Relaxed point defects in AsPO5 (C2/c)

Each is one defect in a periodic cell, named by the atoms that it adds and removes. Nearby atoms may have rearranged, and its site needn't be the most stable one. Unless it was free, the lattice is the bulk crystal's, which may come from another functional.

P in place of one O atom (As12O59P13, charge -3), loosely relaxed in r2SCAN+rVV10:
84
Lattice="6.3376 -7.8214 0.0628 2.7473 7.8214 -5.9063 3.5903 7.8214 5.9691" pbc="T T T"
P 8.408 1.319 -4.325
P 5.254 5.039 -4.261
O 4.419 6.22 -3.768
O 7.412 2.206 -3.566
O 9.149 0.434 -3.33
O 5.695 4.165 -3.103
As 4.567 0.032 -2.944
As 4.6 7.89 -2.898
As 7.659 3.863 -2.773
O 6.392 -0.389 -2.576
O 3.095 3.443 -2.434
O 9.494 3.446 -2.404
O 6.301 7.344 -2.359
O 8.063 -2.258 -2.228
O 4.859 1.717 -2.215
O 4.941 9.498 -2.033
O 8.048 5.626 -1.897
P 7.05 -1.304 -1.558
O 6.991 -4.67 -1.51
O 3.936 -0.616 -1.525
O 3.877 7.125 -1.463
P 3.857 2.56 -1.426
P 10.21 2.581 -1.376
O 6.992 11.062 -1.425
O 7.067 3.201 -1.289
P 7.005 6.528 -1.275
O 10.097 7.189 -1.288
O 6.016 -2.194 -0.901
O 9.153 1.664 -0.786
O 2.851 1.679 -0.698
O 5.973 13.371 -0.719
O 5.971 5.598 -0.605
O 9.175 9.532 -0.597
O 4.633 -4.435 -0.489
O 7.771 -0.453 -0.522
O 1.226 -0.411 -0.415
O 4.62 3.463 -0.447
O 4.553 11.29 -0.394
O 7.645 7.448 -0.252
As 6.418 -4.01 -0.013
As 6.318 11.76 0.033
As 3.142 -0.003 0.088
As 9.47 0.042 0.054
As 6.327 3.965 0.14
As 9.481 7.852 0.129
O 2.008 4.116 0.25
O 5.014 0.682 0.461
O 4.921 8.281 0.49
O 8.075 4.416 0.584
O 8.064 12.166 0.595
O 11.229 8.296 0.654
O 6.637 10.093 0.744
O 6.664 -5.629 0.814
O 3.326 6.187 0.763
O 9.845 6.173 0.895
O 3.855 -2.395 0.969
O 6.686 2.408 0.955
O 8.878 0.85 1.413
P 2.424 5.09 1.358
P 5.533 -2.348 1.469
P 5.651 9.174 1.482
O 5.685 12.434 1.532
P 5.601 1.482 1.578
O 5.629 4.717 1.577
P 8.835 5.277 1.584
O 8.814 8.585 1.576
O 2.436 0.898 1.654
O 7.438 -2.255 2
O 4.553 2.433 2.208
O 4.66 10.09 2.22
O 7.827 6.161 2.295
O 9.58 4.349 2.544
O 3.211 4.47 2.518
O 6.407 8.324 2.477
O 6.183 0.648 2.667
As 8.094 -0.024 2.976
As 4.944 3.992 3.038
As 4.981 11.72 2.978
O 3.666 7.31 3.381
O 6.662 3.459 3.541
O 8.411 1.675 3.724
O 5.323 5.552 3.884
P 7.425 2.537 4.496
P 4.253 6.511 4.5

P in place of one O atom (As12O59P13, charge +2, atomic moments summing to 0.8 μB), loosely relaxed in r2SCAN+rVV10:
84
Lattice="6.3376 -7.8214 0.0628 2.7473 7.8214 -5.9063 3.5903 7.8214 5.9691" pbc="T T T"
P 8.407 1.183 -4.35
P 5.241 5.159 -4.384
O 4.294 6.161 -3.739
O 7.448 2.098 -3.592
O 5.952 4.307 -3.392
O 9.186 0.325 -3.349
As 4.574 7.752 -2.898
As 7.772 3.784 -2.79
O 6.241 -0.333 -2.451
O 6.313 7.233 -2.482
O 9.571 3.377 -2.415
O 3.087 3.578 -2.431
O 4.79 1.714 -2.228
O 4.944 9.399 -2.221
O 7.847 -2.225 -2.065
O 8.102 5.526 -2.084
P 3.852 2.673 -1.493
O 7.005 -4.579 -1.409
P 6.982 -1.162 -1.428
O 3.774 -0.557 -1.423
P 10.284 2.487 -1.404
P 7.051 6.407 -1.405
O 3.91 7.074 -1.422
O 10.228 7.059 -1.39
O 7.043 10.997 -1.389
O 7.053 3.156 -1.35
O 9.254 1.618 -0.672
O 2.777 1.822 -0.726
O 6.033 5.525 -0.662
O 9.167 9.378 -0.684
O 5.988 13.34 -0.675
O 5.818 -1.8 -0.531
O 1.288 -0.487 -0.475
O 4.627 3.445 -0.451
O 4.524 -4.438 -0.442
O 7.794 -0.367 -0.438
O 7.746 7.333 -0.418
O 4.654 11.178 -0.432
As 2.845 0.19 -0.163
As 3.226 7.815 0.05
As 6.343 3.902 0.095
As 9.491 7.768 0.064
As 6.327 11.708 0.076
As 6.457 -4.144 0.203
O 1.964 4.278 0.523
O 4.931 8.335 0.531
O 8.081 12.224 0.522
O 11.217 8.144 0.641
O 6.714 -5.852 0.746
O 3.583 -1.752 0.687
O 5.001 0.236 0.691
O 8.032 4.349 0.652
O 6.621 2.185 0.757
O 9.76 6.133 0.83
O 3.56 6.184 0.774
O 6.683 10.108 0.86
P 5.237 -1.446 0.957
O 2.551 0.637 1.466
P 2.584 5.242 1.502
O 8.776 8.521 1.515
P 5.635 9.22 1.549
O 8.838 0.679 1.576
P 5.717 1.349 1.629
O 5.637 4.556 1.565
P 8.77 5.273 1.616
O 5.619 12.448 1.55
O 7.846 -1.689 2.247
O 4.623 2.189 2.261
O 4.629 10.1 2.298
O 7.784 6.186 2.383
O 6.446 0.463 2.608
O 3.304 4.449 2.602
O 9.522 4.402 2.62
O 6.358 8.318 2.557
As 8.085 7.892 2.974
As 8.186 -0.04 3.062
As 4.988 3.865 3.053
As 11.236 3.942 3.082
O 3.558 7.263 3.436
O 6.689 3.308 3.463
O 8.483 1.592 3.819
O 5.339 5.522 3.821
P 7.438 2.486 4.536
P 4.234 6.365 4.45

P in place of one O atom (As12O59P13, charge +4, atomic moments summing to 0.8 μB), loosely relaxed in r2SCAN+rVV10:
84
Lattice="6.3376 -7.8214 0.0628 2.7473 7.8214 -5.9063 3.5903 7.8214 5.9691" pbc="T T T"
P 7.863 1.928 -4.977
P 5.241 5.153 -4.452
P 2.494 6.182 -3.829
O 7.442 2.265 -3.565
O 4.084 5.842 -3.593
O 5.993 4.301 -3.466
As 7.723 3.954 -2.849
As 4.718 8.126 -2.836
O 6.291 -0.37 -2.368
O 3.011 3.498 -2.364
O 8.058 -2.135 -2.272
O 4.792 1.702 -2.297
O 9.438 3.632 -2.282
O 7.922 5.642 -2.265
O 6.288 7.502 -2.263
O 4.871 9.752 -2.176
O 3.701 7.332 -1.503
O 7.02 10.998 -1.486
P 7.016 -1.208 -1.364
O 3.866 -0.686 -1.445
P 3.839 2.553 -1.449
O 7.022 3.228 -1.423
P 6.953 6.436 -1.381
O 10.152 7.015 -1.405
O 6.903 -4.587 -1.312
P 10.16 2.721 -1.295
O 2.809 1.649 -0.768
O 8.943 9.259 -0.806
O 6.137 -2.27 -0.7
O 5.929 5.512 -0.734
O 9.188 1.791 -0.579
O 6.077 13.406 -0.56
O 1.451 -0.472 -0.442
O 4.606 3.389 -0.437
O 7.78 -0.439 -0.331
O 7.729 7.145 -0.278
O 4.628 11.362 -0.327
O 4.396 -4.868 -0.118
As 6.402 11.701 -0.062
As 3.179 0.039 0.008
As 9.416 7.69 0.05
As 9.525 0.113 0.136
As 6.343 3.882 0.056
As 6.653 -3.759 0.22
O 4.938 8.414 0.431
O 4.919 0.496 0.492
O 1.972 4.413 0.476
O 11.168 8.351 0.541
O 8.12 12.141 0.465
O 8.088 4.403 0.551
O 6.603 -5.497 0.81
O 6.706 2.249 0.777
O 3.616 6.259 0.764
O 3.403 -1.603 0.87
O 9.886 6.127 0.891
O 6.669 10.175 0.868
O 5.658 -3.172 1.499
O 2.573 0.828 1.471
P 5.693 1.346 1.502
O 5.734 4.602 1.549
P 2.665 5.355 1.525
O 8.83 8.467 1.537
P 5.688 9.17 1.51
O 8.877 0.721 1.634
P 8.826 5.233 1.588
O 5.679 12.467 1.651
O 7.881 -1.674 2.261
O 4.736 2.258 2.293
O 4.642 10.003 2.315
O 7.881 6.123 2.393
O 6.427 0.41 2.461
O 3.328 4.428 2.516
O 6.398 8.23 2.455
O 9.592 4.306 2.563
As 5.027 3.92 2.997
As 8.116 7.827 3.025
As 8.11 -0.045 3.052
As 11.191 3.716 3.162
O 3.509 7.319 3.541
O 6.735 3.494 3.697
O 8.37 1.598 3.823
O 5.301 5.558 3.775
P 7.262 2.369 4.541
P 4.316 6.473 4.507

P in place of one O atom (As12O59P13, charge +6, atomic moments summing to 0.8 μB), loosely relaxed in r2SCAN+rVV10:
84
Lattice="6.3376 -7.8214 0.0628 2.7473 7.8214 -5.9063 3.5903 7.8214 5.9691" pbc="T T T"
P 7.846 1.906 -4.954
P 5.22 5.19 -4.436
O 2.046 5.026 -3.939
O 7.463 2.28 -3.535
O 5.954 4.271 -3.507
O 4.19 6.006 -3.511
P 2.598 6.272 -3.095
O 3.027 7.857 -2.984
As 4.772 8.249 -3.004
As 7.683 3.991 -2.873
O 7.265 -0.925 -2.731
O 2.99 3.376 -2.457
O 7.778 5.737 -2.352
O 4.808 1.62 -2.31
O 4.736 9.788 -2.268
O 9.413 3.779 -2.246
O 6.06 7.566 -2.099
O 2.493 5.806 -1.562
O 3.999 -0.743 -1.497
P 3.84 2.504 -1.49
O 7.06 10.916 -1.512
O 6.994 3.258 -1.449
O 10.131 6.974 -1.407
O 6.95 -4.577 -1.304
P 10.097 2.807 -1.3
P 6.873 6.441 -1.342
P 7.376 -1.269 -1.215
O 2.822 1.569 -0.813
O 6.333 -2.256 -0.724
O 5.861 5.505 -0.718
O 8.936 9.229 -0.75
O 9.14 1.895 -0.568
O 6.054 13.387 -0.571
O 1.509 -0.522 -0.462
O 4.578 3.363 -0.487
O 7.68 7.17 -0.285
O 4.665 11.355 -0.331
O 7.595 -0.16 -0.246
As 6.441 11.705 -0.171
O 4.372 -4.884 -0.087
As 3.232 -0.019 -0.06
As 6.312 3.858 0.044
As 9.427 7.641 0.048
As 6.688 -3.785 0.261
As 9.446 0.219 0.259
O 4.967 8.489 0.324
O 4.893 0.449 0.516
O 8.047 4.373 0.546
O 8.054 12.236 0.483
O 1.998 4.338 0.594
O 11.169 8.301 0.612
O 6.671 2.23 0.749
O 6.59 -5.52 0.801
O 9.843 6.068 0.823
O 3.627 6.269 0.815
O 3.421 -1.594 0.877
O 6.676 10.289 0.922
O 2.501 0.824 1.377
P 5.657 9.243 1.425
O 5.64 -3.148 1.472
P 5.679 1.327 1.498
O 5.705 4.591 1.529
P 8.805 5.207 1.563
P 2.683 5.356 1.58
O 8.889 8.399 1.596
O 8.881 0.809 1.751
O 4.692 2.246 2.248
O 4.581 10.051 2.211
O 7.874 -1.652 2.255
O 7.852 6.114 2.356
O 6.294 8.267 2.415
O 6.415 0.432 2.491
O 9.542 4.296 2.577
O 3.331 4.452 2.607
As 7.926 7.828 2.92
As 5.041 3.89 2.971
As 8.093 -0.05 3.096
As 11.144 3.708 3.129
O 3.507 7.305 3.563
O 6.731 3.443 3.688
O 5.317 5.516 3.792
O 8.373 1.554 3.921
P 4.326 6.449 4.499
P 7.247 2.346 4.578
